Relaxed structures: Imma SiB3(100) on Pn-3m Cu2O(110)

1 cell of SiB3(100) on 3 of Cu2O(110), with [001] along [1-10]; the film is strained by +1.4% and −3.3% in the plane and +0.5% along its normal. The learned potential PET-MAD placed the film on the substrate, for up to three pairs of terminations. DFT then relaxed up to 6 Å on each side of the interface, with the rest of the substrate held and the rest of the film rigid, and the same atoms of each slab alone.

The interface (144 B, 96 Cu, 48 O and 48 Si atoms), relaxed in r2SCAN+rVV10:
336
Lattice="0 5.996 0 -12.7194 0 0 0 0 61.44" pbc="T T F"
Cu -10.902 3.002 6.893
Cu -6.662 3.002 6.893
Cu -2.422 3.002 6.893
O -12.67 3.002 7.546
O -8.43 3.002 7.546
O -4.191 3.002 7.546
O -10.474 0.005 7.575
O -6.235 0.005 7.575
O -1.995 0.005 7.575
Cu -9.356 1.411 7.704
Cu -5.117 1.411 7.704
Cu -0.877 1.411 7.704
Cu -9.355 4.595 7.708
Cu -5.115 4.595 7.708
Cu -0.875 4.595 7.708
Cu -11.576 0.005 9.022
Cu -7.337 0.005 9.022
Cu -3.097 0.005 9.022
Cu -11.796 2.997 9.209
Cu -7.556 2.997 9.209
Cu -3.316 2.997 9.209
O -12.669 0.005 10.522
O -8.429 0.005 10.522
O -4.189 0.005 10.522
Cu -9.479 1.518 10.565
Cu -5.24 1.518 10.565
Cu -1 1.518 10.565
O -10.566 3.004 10.589
O -6.327 3.004 10.589
O -2.087 3.004 10.589
Cu -9.476 4.486 10.56
Cu -5.236 4.486 10.56
Cu -0.996 4.486 10.56
Cu -11.659 0 12.044
Cu -7.42 0 12.044
Cu -3.18 0 12.044
Cu -11.659 2.998 12.044
Cu -7.42 2.998 12.044
Cu -3.18 2.998 12.044
O -10.6 0 13.543
O -6.36 0 13.543
O -2.12 0 13.543
Cu -9.54 1.499 13.543
Cu -5.3 1.499 13.543
Cu -1.06 1.499 13.543
O -8.48 2.998 13.543
O -4.24 2.998 13.543
O 0 2.998 13.543
Cu -9.54 4.497 13.543
Cu -5.3 4.497 13.543
Cu -1.06 4.497 13.543
Cu -11.659 0 15.042
Cu -7.42 0 15.042
Cu -3.18 0 15.042
Cu -11.659 2.998 15.042
Cu -7.42 2.998 15.042
Cu -3.18 2.998 15.042
O -8.48 0 16.541
O -4.24 0 16.541
O 0 0 16.541
Cu -9.54 1.499 16.541
Cu -5.3 1.499 16.541
Cu -1.06 1.499 16.541
O -10.6 2.998 16.541
O -6.36 2.998 16.541
O -2.12 2.998 16.541
Cu -9.54 4.497 16.541
Cu -5.3 4.497 16.541
Cu -1.06 4.497 16.541
Cu -11.659 0 18.04
Cu -7.42 0 18.04
Cu -3.18 0 18.04
Cu -11.659 2.998 18.04
Cu -7.42 2.998 18.04
Cu -3.18 2.998 18.04
O -10.6 0 19.539
O -6.36 0 19.539
O -2.12 0 19.539
Cu -9.54 1.499 19.539
Cu -5.3 1.499 19.539
Cu -1.06 1.499 19.539
O -8.48 2.998 19.539
O -4.24 2.998 19.539
O 0 2.998 19.539
Cu -9.54 4.497 19.539
Cu -5.3 4.497 19.539
Cu -1.06 4.497 19.539
Cu -11.659 0 21.038
Cu -7.42 0 21.038
Cu -3.18 0 21.038
Cu -11.659 2.998 21.038
Cu -7.42 2.998 21.038
Cu -3.18 2.998 21.038
O -8.48 0 22.537
O -4.24 0 22.537
O 0 0 22.537
Cu -9.54 1.499 22.537
Cu -5.3 1.499 22.537
Cu -1.06 1.499 22.537
O -10.6 2.998 22.537
O -6.36 2.998 22.537
O -2.12 2.998 22.537
Cu -9.54 4.497 22.537
Cu -5.3 4.497 22.537
Cu -1.06 4.497 22.537
Cu -11.659 0 24.036
Cu -7.42 0 24.036
Cu -3.18 0 24.036
Cu -11.659 2.998 24.036
Cu -7.42 2.998 24.036
Cu -3.18 2.998 24.036
O -10.316 5.911 25.276
Cu -5.243 1.577 25.449
Cu -9.407 4.372 25.395
Cu -5.334 4.508 25.396
O -6.353 0.074 25.494
Cu -1.043 1.513 25.482
Cu -1.017 4.437 25.522
O -2.156 5.941 25.525
Cu -9.326 1.399 25.599
O -8.348 2.926 25.577
O -4.16 3.073 25.617
O -12.563 2.986 25.676
Cu -11.5 0.118 26.634
Cu -3.649 5.821 26.717
Cu -7.068 0.443 27.192
Cu -3.09 3.263 27.21
Cu -11.574 3.199 27.327
Cu -7.902 3.244 27.288
O -0.374 0.425 27.44
Cu -2.121 1.14 27.915
O -5.079 5.861 27.92
Cu -9.811 1.294 28.104
Cu -1.018 4.863 28.196
Cu -4.572 1.65 28.567
O -1.7 3.247 28.667
O -7.902 0.847 28.829
Cu -12.216 1.124 28.948
Cu -4.745 4.313 28.94
O -7.567 3.484 29.031
O -10.796 3.574 29.042
Cu -10.627 5.415 29.321
Cu -2.925 0.007 29.778
Si -1.523 2.163 29.948
Cu -7.811 5.187 29.937
Si -7.72 2.103 29.956
B -10.872 2.954 30.329
B -10.857 1.162 30.438
B -4.563 2.973 30.436
B -4.513 1.248 30.573
B -12.377 2.079 30.901
B -6.026 2.032 31.014
B -9.45 2.091 31.013
B -3.11 2.17 31.14
B -11.847 3.5 31.77
B -10.052 3.495 31.849
Si -0.267 5.104 31.814
B -11.867 0.712 31.875
B -10.065 0.707 31.925
B -5.458 0.669 31.931
B -5.519 3.462 31.879
Si -8.954 5.1 31.925
Si -6.611 5.073 31.916
B -3.64 0.716 31.966
B -3.725 3.532 31.959
Si -2.53 5.089 32.004
B -12.407 2.12 32.756
B -9.56 2.123 32.821
B -6.03 2.074 32.837
B -3.186 2.13 32.91
B -11.007 1.181 33.345
B -10.989 3.077 33.301
B -4.598 1.152 33.394
B -4.644 3.043 33.373
Si -7.804 1.756 33.832
Si -1.409 2.469 33.844
Si -1.441 4.777 34.216
Si -7.806 5.437 34.175
B -11.004 0.065 34.64
B -10.986 4.173 34.625
B -4.61 0.038 34.66
B -4.652 4.168 34.653
B -12.411 5.096 35.188
B -9.566 5.123 35.179
B -6.061 5.117 35.191
B -3.198 5.09 35.199
B -11.895 0.459 36.11
B -10.107 0.509 36.109
B -5.495 0.489 36.111
B -3.703 0.471 36.11
Si -9.001 2.146 36.107
Si -6.608 2.113 36.111
Si -2.646 2.1 36.106
Si -0.254 2.069 36.11
B -11.871 3.707 36.11
B -5.556 3.746 36.11
B -3.761 3.723 36.111
B -10.08 3.757 36.112
B -12.41 5.088 37.039
B -9.568 5.125 37.038
B -6.059 5.114 37.04
B -3.202 5.096 37.039
B -4.611 0.048 37.573
B -11.002 0.054 37.573
B -10.975 4.166 37.574
B -4.646 4.168 37.574
Si -1.445 4.761 38.044
Si -7.815 5.461 38.042
Si -7.805 1.762 38.377
Si -1.454 2.463 38.374
B -11.004 1.169 38.846
B -4.615 1.164 38.845
B -10.97 3.047 38.843
B -4.642 3.05 38.843
B -12.417 2.117 39.376
B -9.559 2.097 39.38
B -6.051 2.091 39.378
B -3.205 2.123 39.379
B -11.915 0.748 40.307
B -10.121 0.725 40.308
B -5.511 0.709 40.307
B -3.721 0.759 40.308
B -11.855 3.487 40.307
B -10.062 3.469 40.307
B -5.535 3.457 40.306
B -3.747 3.507 40.306
Si -9.006 5.098 40.303
Si -6.614 5.067 40.307
Si -2.642 5.144 40.304
Si -0.249 5.111 40.308
B -12.419 2.116 41.236
B -9.561 2.099 41.235
B -6.051 2.09 41.235
B -3.208 2.127 41.235
B -11.005 1.17 41.77
B -4.615 1.168 41.771
B -10.971 3.046 41.77
B -4.642 3.052 41.769
Si -7.805 1.762 42.24
Si -1.455 2.463 42.239
Si -1.445 4.76 42.574
Si -7.814 5.461 42.57
B -4.61 0.049 43.04
B -11.002 0.052 43.039
B -10.974 4.162 43.042
B -4.644 4.167 43.042
B -12.411 5.089 43.575
B -9.565 5.121 43.576
B -6.057 5.114 43.573
B -3.199 5.095 43.577
B -11.895 0.459 44.503
B -10.107 0.509 44.503
B -5.495 0.489 44.504
B -3.703 0.471 44.504
Si -9.001 2.146 44.501
Si -6.608 2.113 44.504
Si -2.646 2.1 44.499
Si -0.254 2.069 44.504
B -11.871 3.707 44.504
B -5.556 3.746 44.504
B -3.761 3.723 44.505
B -10.08 3.757 44.505
B -12.41 5.088 45.432
B -9.568 5.125 45.431
B -6.059 5.114 45.433
B -3.202 5.096 45.432
B -4.611 0.048 45.967
B -11.002 0.054 45.966
B -10.975 4.166 45.968
B -4.646 4.168 45.967
Si -1.445 4.761 46.437
Si -7.815 5.461 46.435
Si -7.805 1.762 46.77
Si -1.454 2.463 46.767
B -11.004 1.169 47.239
B -4.615 1.164 47.239
B -10.97 3.047 47.236
B -4.642 3.05 47.236
B -12.417 2.117 47.769
B -9.559 2.097 47.774
B -6.051 2.091 47.771
B -3.205 2.123 47.773
B -11.915 0.748 48.7
B -10.121 0.725 48.701
B -5.511 0.709 48.7
B -3.721 0.759 48.702
B -11.855 3.487 48.7
B -10.062 3.469 48.7
B -5.535 3.457 48.7
B -3.747 3.507 48.699
Si -9.006 5.098 48.696
Si -6.614 5.067 48.7
Si -2.642 5.144 48.697
Si -0.249 5.111 48.701
B -12.413 2.118 49.618
B -9.566 2.096 49.619
B -6.05 2.091 49.616
B -3.208 2.126 49.617
B -11.012 1.165 50.163
B -4.609 1.167 50.163
B -10.965 3.049 50.161
B -4.648 3.051 50.161
Si -7.807 1.751 50.585
Si -1.45 2.465 50.584
Si -1.449 4.757 50.917
Si -7.811 5.454 50.915
B -11.033 0.042 51.444
B -4.585 0.046 51.443
B -10.943 4.17 51.444
B -4.673 4.173 51.444
B -12.424 5.061 51.957
B -9.553 5.147 51.958
B -6.066 5.146 51.953
B -3.195 5.067 51.959
B -12.008 0.477 52.912
B -3.615 0.482 52.914
B -10.164 0.557 52.882
B -5.46 0.557 52.877
Si -8.95 2.087 52.861
Si -6.675 2.087 52.854
Si -2.592 2.131 52.862
Si -0.31 2.128 52.855
B -11.812 3.654 52.878
B -9.97 3.736 52.911
B -5.65 3.734 52.909
B -3.807 3.66 52.879
B -12.465 4.998 53.794
B -3.161 5.006 53.798
B -9.516 5.207 53.797
B -6.111 5.208 53.789
B -10.929 4.307 54.195
B -4.693 4.309 54.194
B -11.049 5.906 54.2
B -4.575 5.908 54.197
Si -1.455 4.225 54.577
Si -7.814 5.964 54.604

The strained slab of Imma SiB3(100) alone (144 B and 48 Si atoms), relaxed in r2SCAN+rVV10:
192
Lattice="0 5.996 0 -12.7194 0 0 0 0 38.4" pbc="T T F"
Si -7.815 1.309 6.837
Si -1.455 1.366 6.816
B -10.988 2.802 7.312
B -4.643 2.802 7.313
B -11.005 1.206 7.413
B -4.626 1.206 7.414
B -12.475 2.027 7.789
B -9.519 1.994 7.79
B -6.112 1.995 7.791
B -3.156 2.026 7.788
B -11.899 3.472 8.621
B -10.062 3.452 8.622
B -5.568 3.453 8.623
B -3.731 3.471 8.621
B -10.101 0.633 8.744
B -5.529 0.634 8.745
B -11.927 0.653 8.742
B -3.704 0.653 8.742
Si -8.936 5.053 8.699
Si -6.694 5.054 8.698
Si -2.574 5.066 8.683
Si -0.337 5.067 8.684
B -12.429 2.094 9.637
B -9.564 2.082 9.637
B -6.066 2.083 9.638
B -3.2 2.093 9.636
B -10.985 3.037 10.115
B -4.644 3.037 10.115
B -11.008 1.171 10.165
B -4.622 1.171 10.166
Si -7.814 1.752 10.647
Si -1.455 2.453 10.643
Si -1.455 4.772 10.99
Si -7.815 5.435 10.989
B -11.006 0.04 11.444
B -4.619 0.039 11.445
B -10.984 4.16 11.424
B -4.649 4.16 11.424
B -12.423 5.078 11.981
B -9.567 5.111 11.979
B -6.064 5.105 11.977
B -3.205 5.083 11.981
B -11.901 0.447 12.9
B -10.113 0.497 12.9
B -5.501 0.477 12.901
B -3.709 0.459 12.901
Si -9.008 2.135 12.898
Si -6.614 2.102 12.902
Si -2.652 2.088 12.897
Si -0.26 2.057 12.901
B -11.877 3.695 12.901
B -10.087 3.745 12.902
B -5.562 3.734 12.901
B -3.767 3.711 12.902
B -12.417 5.077 13.829
B -9.574 5.113 13.829
B -6.065 5.102 13.83
B -3.208 5.085 13.829
B -11.008 0.042 14.364
B -4.618 0.036 14.364
B -10.981 4.154 14.365
B -4.652 4.157 14.364
Si -1.452 4.749 14.835
Si -7.821 5.449 14.833
Si -7.811 1.75 15.168
Si -1.46 2.451 15.165
B -11.01 1.157 15.636
B -4.621 1.153 15.636
B -10.976 3.035 15.634
B -4.648 3.038 15.634
B -12.423 2.105 16.167
B -9.565 2.085 16.171
B -6.058 2.08 16.169
B -3.212 2.111 16.17
B -11.922 0.736 17.098
B -10.127 0.713 17.099
B -5.517 0.697 17.098
B -3.727 0.747 17.099
B -5.541 3.445 17.097
B -11.861 3.475 17.098
B -10.069 3.457 17.098
B -3.753 3.495 17.097
Si -9.012 5.086 17.093
Si -6.62 5.055 17.098
Si -2.648 5.132 17.095
Si -0.255 5.099 17.099
B -12.425 2.104 18.027
B -9.568 2.087 18.026
B -6.057 2.079 18.026
B -3.214 2.115 18.026
B -11.012 1.159 18.561
B -4.622 1.156 18.562
B -10.977 3.034 18.561
B -4.648 3.04 18.56
Si -7.811 1.751 19.031
Si -1.462 2.451 19.029
Si -1.451 4.748 19.364
Si -7.82 5.449 19.361
B -11.008 0.04 19.83
B -4.617 0.037 19.83
B -10.981 4.151 19.833
B -4.65 4.155 19.833
B -12.417 5.078 20.366
B -9.571 5.109 20.367
B -6.063 5.103 20.363
B -3.206 5.083 20.368
B -11.901 0.447 21.294
B -10.113 0.497 21.293
B -5.501 0.477 21.295
B -3.709 0.459 21.294
Si -9.008 2.135 21.291
Si -6.614 2.102 21.295
Si -2.652 2.088 21.29
Si -0.26 2.057 21.294
B -11.877 3.695 21.294
B -10.087 3.745 21.296
B -5.562 3.734 21.294
B -3.767 3.711 21.295
B -12.417 5.077 22.223
B -9.574 5.113 22.222
B -6.065 5.102 22.224
B -3.208 5.085 22.223
B -11.008 0.042 22.757
B -4.618 0.036 22.757
B -10.981 4.154 22.758
B -4.652 4.157 22.758
Si -1.452 4.749 23.228
Si -7.821 5.449 23.226
Si -7.811 1.75 23.561
Si -1.46 2.451 23.558
B -11.01 1.157 24.03
B -4.621 1.153 24.029
B -10.976 3.035 24.027
B -4.648 3.038 24.027
B -12.423 2.105 24.56
B -9.565 2.085 24.565
B -6.058 2.08 24.562
B -3.212 2.111 24.564
B -11.922 0.736 25.491
B -10.127 0.713 25.492
B -5.517 0.697 25.491
B -3.727 0.747 25.493
B -5.541 3.445 25.491
B -11.861 3.475 25.491
B -10.069 3.457 25.491
B -3.753 3.495 25.49
Si -9.012 5.086 25.487
Si -6.62 5.055 25.491
Si -2.648 5.132 25.488
Si -0.255 5.099 25.492
B -12.419 2.107 26.408
B -9.573 2.084 26.41
B -6.056 2.079 26.407
B -3.215 2.114 26.408
B -11.018 1.153 26.954
B -4.615 1.155 26.953
B -10.971 3.038 26.952
B -4.655 3.039 26.952
Si -7.813 1.739 27.376
Si -1.456 2.453 27.375
Si -1.456 4.745 27.708
Si -7.817 5.442 27.706
B -11.04 0.03 28.235
B -4.591 0.034 28.234
B -10.949 4.159 28.235
B -4.68 4.161 28.234
B -12.43 5.05 28.748
B -9.56 5.135 28.749
B -6.072 5.134 28.744
B -3.201 5.055 28.75
Si -6.681 2.075 29.645
Si -0.316 2.117 29.646
B -12.014 0.465 29.703
B -10.17 0.545 29.673
B -5.466 0.546 29.668
B -3.621 0.47 29.704
Si -8.957 2.075 29.652
Si -2.598 2.12 29.653
B -11.819 3.643 29.669
B -3.813 3.648 29.669
B -9.977 3.724 29.702
B -5.656 3.723 29.7
B -12.472 4.986 30.584
B -3.167 4.994 30.589
B -9.522 5.196 30.588
B -6.117 5.197 30.58
B -10.936 4.295 30.986
B -4.699 4.297 30.985
B -11.055 5.894 30.991
B -4.581 5.896 30.988
Si -1.462 4.213 31.368
Si -7.821 5.952 31.395

The interface (144 B, 96 Cu, 48 O and 48 Si atoms), relaxed in r2SCAN+rVV10:
336
Lattice="0 5.996 0 -12.7194 0 0 0 0 61.44" pbc="T T F"
Cu -10.902 3.002 6.643
Cu -6.662 3.002 6.643
Cu -2.422 3.002 6.643
O -10.474 0.005 7.325
O -6.235 0.005 7.325
O -1.995 0.005 7.325
O -12.67 3.002 7.296
O -8.43 3.002 7.296
O -4.191 3.002 7.296
Cu -9.356 1.411 7.454
Cu -5.117 1.411 7.454
Cu -0.877 1.411 7.454
Cu -9.355 4.595 7.458
Cu -5.115 4.595 7.458
Cu -0.875 4.595 7.458
Cu -11.576 0.005 8.772
Cu -7.337 0.005 8.772
Cu -3.097 0.005 8.772
Cu -11.796 2.997 8.959
Cu -7.556 2.997 8.959
Cu -3.316 2.997 8.959
O -12.669 0.005 10.272
O -8.429 0.005 10.272
O -4.189 0.005 10.272
Cu -9.479 1.518 10.315
Cu -5.24 1.518 10.315
Cu -1 1.518 10.315
O -10.566 3.004 10.339
O -6.327 3.004 10.339
O -2.087 3.004 10.339
Cu -9.476 4.486 10.31
Cu -5.236 4.486 10.31
Cu -0.996 4.486 10.31
Cu -11.659 0 11.794
Cu -7.42 0 11.794
Cu -3.18 0 11.794
Cu -11.659 2.998 11.794
Cu -7.42 2.998 11.794
Cu -3.18 2.998 11.794
O -10.6 0 13.293
O -6.36 0 13.293
O -2.12 0 13.293
Cu -9.54 1.499 13.293
Cu -5.3 1.499 13.293
Cu -1.06 1.499 13.293
O -8.48 2.998 13.293
O -4.24 2.998 13.293
O 0 2.998 13.293
Cu -9.54 4.497 13.293
Cu -5.3 4.497 13.293
Cu -1.06 4.497 13.293
Cu -11.659 0 14.792
Cu -7.42 0 14.792
Cu -3.18 0 14.792
Cu -11.659 2.998 14.792
Cu -7.42 2.998 14.792
Cu -3.18 2.998 14.792
O -8.48 0 16.291
O -4.24 0 16.291
O 0 0 16.291
Cu -9.54 1.499 16.291
Cu -5.3 1.499 16.291
Cu -1.06 1.499 16.291
O -10.6 2.998 16.291
O -6.36 2.998 16.291
O -2.12 2.998 16.291
Cu -9.54 4.497 16.291
Cu -5.3 4.497 16.291
Cu -1.06 4.497 16.291
Cu -11.659 0 17.79
Cu -7.42 0 17.79
Cu -3.18 0 17.79
Cu -11.659 2.998 17.79
Cu -7.42 2.998 17.79
Cu -3.18 2.998 17.79
O -10.6 0 19.289
O -6.36 0 19.289
O -2.12 0 19.289
Cu -9.54 1.499 19.289
Cu -5.3 1.499 19.289
Cu -1.06 1.499 19.289
O -8.48 2.998 19.289
O -4.24 2.998 19.289
O 0 2.998 19.289
Cu -9.54 4.497 19.289
Cu -5.3 4.497 19.289
Cu -1.06 4.497 19.289
Cu -11.659 0 20.788
Cu -7.42 0 20.788
Cu -3.18 0 20.788
Cu -11.659 2.998 20.788
Cu -7.42 2.998 20.788
Cu -3.18 2.998 20.788
O -8.48 0 22.287
O -4.24 0 22.287
O 0 0 22.287
Cu -9.54 1.499 22.287
Cu -5.3 1.499 22.287
Cu -1.06 1.499 22.287
O -10.6 2.998 22.287
O -6.36 2.998 22.287
O -2.12 2.998 22.287
Cu -9.54 4.497 22.287
Cu -5.3 4.497 22.287
Cu -1.06 4.497 22.287
Cu -11.659 0 23.786
Cu -7.42 0 23.786
Cu -3.18 0 23.786
Cu -11.659 2.998 23.786
Cu -7.42 2.998 23.786
Cu -3.18 2.998 23.786
Cu -1.016 1.496 25.057
O -10.517 0.135 25.195
Cu -9.499 1.617 25.158
O -8.492 3.123 25.247
Cu -0.936 4.449 25.2
O -6.274 5.94 25.218
O -2.083 5.957 25.208
Cu -5.202 1.44 25.299
Cu -5.224 4.422 25.284
Cu -9.503 4.638 25.252
O -12.576 2.913 25.36
O -4.134 2.939 25.391
Cu -2.884 2.734 26.749
Cu -7.473 2.91 26.73
Cu -3.244 5.826 26.67
O -12.589 5.316 26.796
Cu -7.286 5.872 26.752
Cu -11.651 3.123 27.046
Cu -10.959 0.502 27.051
Cu -0.638 0.915 27.439
Cu -1.277 4.493 27.887
O -1.557 2.494 28.057
O -4.377 5.684 28.148
O -6.51 2.681 28.232
Cu -5.441 1.145 28.287
Cu -5.461 4.204 28.255
Cu -9.446 4.55 28.295
O -8.098 5.792 28.342
O -11.108 3.822 28.79
Cu -9.553 0.876 29.007
Cu -11.816 5.805 29.167
Cu -3.296 4.443 29.454
Cu -7.927 2.632 29.556
Si -1.6 2.157 29.742
Si -1.484 5.835 29.66
B -11.101 3.234 30.096
B -11.082 1.486 30.234
B -4.888 3.372 30.244
B -4.898 1.664 30.261
B -12.551 2.42 30.734
B -9.601 2.405 30.724
B -3.39 2.496 30.679
B -6.305 2.528 30.854
B -3.941 1.089 31.616
B -11.971 3.816 31.585
B -10.191 3.832 31.555
B -3.907 3.913 31.633
Si -9.083 5.447 31.607
Si -0.284 5.438 31.59
B -11.941 1.063 31.705
B -10.162 1.063 31.707
B -5.752 1.109 31.673
B -5.718 3.931 31.689
Si -6.875 5.514 31.7
Si -2.744 5.507 31.685
B -3.354 2.502 32.525
B -12.503 2.473 32.559
B -9.654 2.477 32.568
B -6.218 2.515 32.636
B -11.068 1.561 33.135
B -4.784 1.566 33.098
B -11.084 3.432 33.068
B -4.764 3.442 33.11
Si -1.575 2.143 33.535
Si -7.954 2.866 33.626
Si -1.588 5.821 33.923
Si -7.935 5.175 33.955
B -11.089 0.44 34.402
B -4.761 0.436 34.392
B -11.114 4.555 34.373
B -4.742 4.561 34.397
B -12.537 5.502 34.917
B -9.679 5.482 34.943
B -6.184 5.476 34.941
B -3.322 5.511 34.938
B -5.66 0.845 35.857
B -11.98 0.875 35.857
B -10.188 0.856 35.857
B -3.873 0.895 35.856
Si -9.131 2.486 35.853
Si -6.739 2.454 35.857
Si -2.767 2.532 35.854
Si -0.374 2.499 35.858
B -12.041 4.132 35.857
B -10.246 4.109 35.858
B -5.637 4.093 35.857
B -3.846 4.143 35.859
B -12.544 5.499 36.786
B -9.687 5.482 36.786
B -6.176 5.474 36.786
B -3.333 5.51 36.785
B -11.096 0.434 37.32
B -4.767 0.44 37.32
B -11.131 4.554 37.321
B -4.741 4.552 37.321
Si -7.93 5.146 37.791
Si -1.581 5.847 37.789
Si -1.57 2.147 38.124
Si -7.939 2.849 38.121
B -11.1 1.55 38.592
B -4.769 1.555 38.593
B -11.127 3.436 38.59
B -4.736 3.432 38.59
B -12.536 2.477 39.125
B -9.691 2.508 39.126
B -6.182 2.502 39.123
B -3.325 2.483 39.127
Si -2.772 5.484 40.05
B -11.996 1.095 40.054
B -10.206 1.145 40.055
B -5.681 1.134 40.054
B -3.886 1.111 40.055
B -12.02 3.843 40.053
B -10.232 3.893 40.053
B -5.62 3.873 40.054
B -3.828 3.854 40.054
Si -9.127 5.53 40.051
Si -6.734 5.497 40.055
Si -0.38 5.452 40.054
B -12.536 2.476 40.982
B -9.693 2.512 40.982
B -6.184 2.501 40.983
B -3.327 2.484 40.982
B -11.1 1.554 41.518
B -4.771 1.556 41.517
B -11.127 3.438 41.516
B -4.737 3.432 41.517
Si -1.571 2.148 41.987
Si -7.94 2.849 41.986
Si -7.93 5.145 42.321
Si -1.579 5.847 42.317
B -11.095 0.434 42.787
B -4.767 0.438 42.786
B -4.74 4.548 42.789
B -11.129 4.553 42.789
B -12.542 5.5 43.32
B -9.684 5.481 43.324
B -6.177 5.475 43.322
B -3.331 5.506 43.323
B -5.66 0.845 44.25
B -3.873 0.895 44.25
Si -9.131 2.486 44.246
Si -2.767 2.532 44.248
B -11.98 0.875 44.251
B -10.188 0.856 44.251
Si -6.739 2.454 44.251
Si -0.374 2.499 44.251
B -12.041 4.132 44.251
B -10.246 4.109 44.252
B -5.637 4.093 44.251
B -3.846 4.143 44.252
B -12.544 5.499 45.18
B -9.687 5.482 45.179
B -6.176 5.474 45.179
B -3.333 5.51 45.178
B -11.096 0.434 45.714
B -4.767 0.44 45.713
B -11.131 4.554 45.714
B -4.741 4.552 45.715
Si -7.93 5.146 46.184
Si -1.581 5.847 46.182
Si -1.57 2.147 46.517
Si -7.939 2.849 46.514
B -11.1 1.55 46.986
B -4.769 1.555 46.986
B -11.127 3.436 46.983
B -4.736 3.432 46.983
B -12.536 2.477 47.518
B -9.691 2.508 47.52
B -6.182 2.502 47.516
B -3.325 2.483 47.521
B -11.996 1.095 48.447
B -10.206 1.145 48.449
B -5.681 1.134 48.447
B -3.886 1.111 48.448
B -12.02 3.843 48.447
B -10.232 3.893 48.446
B -5.62 3.873 48.447
B -3.828 3.854 48.447
Si -9.127 5.53 48.444
Si -6.734 5.497 48.448
Si -2.772 5.484 48.443
Si -0.38 5.452 48.447
B -12.54 2.478 49.352
B -9.681 2.511 49.378
B -6.191 2.505 49.375
B -3.329 2.483 49.354
B -11.1 1.561 49.91
B -4.772 1.561 49.909
B -11.128 3.434 49.898
B -4.737 3.434 49.898
Si -1.574 2.168 50.322
Si -7.932 2.83 50.429
Si -1.58 5.858 50.644
Si -7.937 5.149 50.707
B -11.112 0.44 51.187
B -4.761 0.44 51.188
B -11.153 4.563 51.164
B -4.72 4.563 51.166
B -12.588 5.507 51.67
B -9.708 5.477 51.731
B -6.167 5.476 51.728
B -3.287 5.51 51.679
B -12.04 0.928 52.633
B -3.839 0.929 52.64
Si -2.678 2.49 52.598
Si -0.482 2.49 52.594
B -10.283 4.045 52.6
B -5.597 4.043 52.599
B -12.112 4.071 52.587
B -3.765 4.074 52.591
B -10.208 0.871 52.666
B -5.673 0.87 52.663
Si -9.149 2.479 52.811
Si -6.738 2.478 52.783
B -12.503 5.496 53.424
B -3.379 5.497 53.431
B -9.683 5.434 53.572
B -6.2 5.431 53.567
B -11.192 4.656 53.902
B -4.691 4.656 53.904
B -11.159 0.273 53.968
B -4.725 0.271 53.965
Si -7.941 4.782 54.327
Si -7.94 2.553 54.85
